Relaxed structures: Ge/GaAs0.6875Sb0.3125 on GaAs0.75Sb0.25(110)

Each layer is strained to the substrate's lattice, and an alloy is one quasirandom cell.

Bulk GaAs0.6875Sb0.3125, strained in its (110) plane (11 As, 16 Ga and 5 Sb atoms), relaxed in r2SCAN+rVV10:
32
Lattice="8.1544 0 0 0 11.532 0 0 0 8.2246" pbc="T T T"
Ga 3.993 0.081 1.033
Ga 0 5.718 1.033
Ga 0.09 0.021 1.138
As 2.039 4.32 1.055
As 6.113 4.32 1.056
Ga 4.077 5.669 1.126
As 2.041 10.087 1.071
Sb 6.116 10.083 1.062
Ga 2.049 8.551 3.005
As 0.015 1.526 3.058
As 4.06 1.515 3.07
Ga 2.031 2.916 3.082
Ga 6.122 2.894 3.068
As 0.016 7.123 3.068
As 4.058 7.123 3.066
Ga 6.103 8.465 3.08
Ga 8.154 0.113 5.02
Ga 4.062 5.694 5.038
Ga 4.07 0.167 5.143
As 2.041 4.32 5.11
As 6.113 4.322 5.11
Ga 0.017 5.739 5.136
Sb 2.037 10.088 5.116
Sb 6.111 10.088 5.104
Sb 0.009 1.501 7.211
As 4.057 1.522 7.215
Ga 2.117 3.006 7.195
Ga 6.027 2.985 7.21
As 0.027 7.124 7.214
Sb 4.066 7.139 7.211
Ga 6.223 8.573 7.197
Ga 1.949 8.657 7.295

A superlattice of the two layers (22 As, 32 Ga, 64 Ge and 10 Sb atoms), relaxed in r2SCAN:
128
Lattice="8.1544 0 0 0 11.532 0 0 0 32.3034" pbc="T T T"
Ge 4.078 0.022 0.961
Ge 2.049 4.362 0.983
Ge 6.105 4.363 0.978
Ge 0 5.767 1.008
Ge 2.029 10.125 0.987
Ge 6.124 10.124 1.002
Ge 8.152 11.516 1.108
Ge 4.077 5.736 1.154
Ge 4.077 1.51 2.945
Ge 0 1.512 3.02
Ge 2.031 2.925 2.975
Ge 6.122 2.926 2.974
Ge 4.076 7.299 3.032
Ge 8.153 7.297 2.955
Ge 2.045 8.717 3.001
Ge 6.107 8.717 3.008
Ge 4.076 0.048 4.946
Ge -0.001 5.813 4.937
Ge 8.153 0.045 4.992
Ge 2.038 4.386 4.961
Ge 6.113 4.386 4.963
Ge 4.075 5.811 4.985
Ge 2.036 10.158 4.989
Ge 6.115 10.159 4.988
Ge 4.074 1.511 6.937
Ge 8.153 7.266 6.936
Ge 8.153 1.51 6.964
Ge 2.035 2.934 6.953
Ge 6.115 2.933 6.957
Ge 4.075 7.266 6.965
Ge 2.038 8.692 6.965
Ge 6.113 8.689 6.955
Ge 4.076 0.046 8.926
Ge 8.152 0.045 8.939
Ge 2.037 4.385 8.943
Ge 6.113 4.387 8.949
Ge 4.074 5.809 8.943
Ge 8.153 5.811 8.929
Ge 2.036 10.153 8.948
Ge 6.114 10.155 8.924
Ge 4.078 1.499 10.922
Ge 8.15 1.5 10.921
Ge 2.036 2.917 10.926
Ge 6.115 2.927 10.941
Ge 4.079 7.273 10.915
Ge 8.149 7.273 10.914
Ge 2.038 8.694 10.935
Ge 6.113 8.702 10.901
Ge 4.076 0.058 12.924
Ge 8.153 0.057 12.91
Ge 2.038 4.401 12.892
Ge 6.114 4.394 12.931
Ge 0.006 5.816 12.902
Ge 4.069 5.815 12.891
Ge 2.037 10.17 12.914
Ge 6.115 10.163 12.876
Ge 2.036 2.913 14.85
Ge 6.115 8.588 14.752
Ge 0.023 1.48 14.915
Ge 4.054 1.482 14.943
Ge 6.117 2.874 14.889
Ge 0.013 7.216 14.922
Ge 4.064 7.216 14.897
Ge 2.04 8.665 14.864
Ga 4.078 5.71 16.825
Ga 0.097 0.038 16.878
Ga 3.986 0.047 16.93
As 2.04 4.295 16.9
As 6.115 4.29 16.912
Ga 0 5.716 16.874
As 2.041 10.042 16.924
Sb 6.117 10.052 16.91
Ga 2.046 8.473 18.84
As 0.017 1.474 18.868
Ga 6.117 2.845 18.922
Ga 2.038 2.869 18.929
As 0.018 7.046 18.949
As 4.059 7.04 18.874
Ga 6.108 8.385 18.906
As 4.062 1.461 18.961
Ga 0.001 0.059 20.83
Ga 4.065 5.636 20.87
Sb 2.039 10.033 20.937
Sb 6.112 10.031 20.923
Ga 4.071 0.112 21.012
As 2.042 4.267 20.956
As 6.115 4.267 20.96
Ga 0.017 5.68 21.005
Sb 0.01 1.433 23.037
Ga 2.117 2.941 23.032
Ga 6.032 2.923 23.047
Sb 4.069 7.092 23.037
Ga 6.229 8.524 23.029
As 4.06 1.463 23.073
As 0.028 7.072 23.066
Ga 1.948 8.604 23.119
Ga 3.995 0.021 25.1
As 2.041 4.268 25.105
As 6.115 4.267 25.104
Ga 0.002 5.663 25.099
As 2.043 10.029 25.119
Sb 6.117 10.022 25.134
Ga 4.079 5.618 25.178
Ga 0.092 11.494 25.198
As 0.02 1.473 27.114
As 4.06 1.46 27.122
Ga 6.121 2.836 27.102
Ga 2.036 2.869 27.128
As 0.02 7.068 27.128
As 4.057 7.063 27.13
Ga 2.051 8.496 27.05
Ga 6.104 8.404 27.159
Ga 0 0.047 29.07
As 6.113 4.259 29.131
Ga 4.068 5.633 29.107
Ga 4.075 0.097 29.177
As 2.04 4.258 29.163
Ga 0.008 5.678 29.183
Sb 2.04 10.023 29.16
Sb 6.114 10.02 29.193
As 4.08 1.476 31.227
Sb 8.152 1.479 31.248
As 0 7.12 31.239
Ga 2.132 2.981 31.273
Ga 6.022 2.992 31.258
Sb 4.082 7.146 31.259
Ga 1.936 8.632 31.369
Ga 6.223 8.634 31.393
